Relaxed surfaces of Cu27TaMn4 (R3m)

Miller indices refer to the conventional cell with roughly a = 5.2 Å, c = 100.3 Å. A slab's termination, or an adsorbate's site, needn't be the most stable one. Unless it was free, the lattice is the bulk crystal's, which may come from another functional.

A (0001) slab (54 Cu, 8 Mn and 2 Ta atoms, net moment 0.1 μB), relaxed in r2SCAN with the first 48 atoms held:
64
Lattice="5.1349 0 0 -2.5371 4.4643 0 0 0 46.2945" pbc="T T F"
Cu 2.555 1.501 11.612
Cu -0.012 1.463 11.766
Cu -1.308 3.749 11.763
Cu 1.32 3.752 11.766
Cu 2.537 0.033 13.762
Cu 5.105 0.018 13.833
Cu 1.278 2.244 13.762
Cu 3.823 2.242 13.762
Cu 1.257 0.773 15.823
Cu 3.81 0.771 15.823
Cu -0.021 3 15.807
Cu 2.547 2.99 15.823
Cu -0.039 1.516 17.856
Cu 2.528 1.517 17.865
Cu -1.309 3.75 17.855
Cu 1.26 3.749 17.856
Cu 2.509 0.033 19.894
Cu 5.076 0.034 19.901
Cu 1.24 2.266 19.894
Cu 3.809 2.267 19.894
Cu 1.223 0.785 21.948
Cu 3.786 0.785 21.948
Cu -0.048 3.016 21.948
Cu 2.52 3.013 21.948
Mn -0.025 1.508 24.103
Mn 2.542 1.509 24.107
Mn -1.294 3.741 24.105
Mn 1.274 3.741 24.103
Mn 2.389 0.103 26.322
Mn 4.955 0.105 26.32
Mn 1.124 2.334 26.327
Mn 3.689 2.336 26.322
Cu 1.142 0.827 28.481
Cu 3.711 0.829 28.48
Cu -0.125 3.061 28.477
Cu 2.443 3.062 28.481
Cu -0.144 1.578 30.533
Cu 2.423 1.578 30.523
Cu -1.411 3.809 30.535
Cu 1.155 3.809 30.533
Cu 2.407 0.103 32.566
Cu 4.974 0.094 32.582
Cu 1.144 2.322 32.567
Cu 3.697 2.321 32.566
Cu 3.675 0.849 34.626
Cu 1.132 0.85 34.627
Cu -0.151 3.076 34.556
Cu 2.418 3.06 34.627
Cu 2.565 0.007 7.485
Cu 1.302 2.23 7.489
Cu 3.859 2.23 7.485
Cu 5.133 0.001 7.616
Cu 1.264 0.743 9.637
Cu 3.853 0.746 9.635
Ta 0.009 2.983 9.566
Cu 2.576 2.998 9.637
Cu -0.169 1.592 36.647
Cu -1.439 3.825 36.649
Cu 1.13 3.825 36.647
Cu 2.4 1.591 36.693
Cu 2.377 0.09 38.734
Cu 1.096 2.35 38.731
Cu 3.694 2.353 38.734
Ta 4.944 0.111 38.823
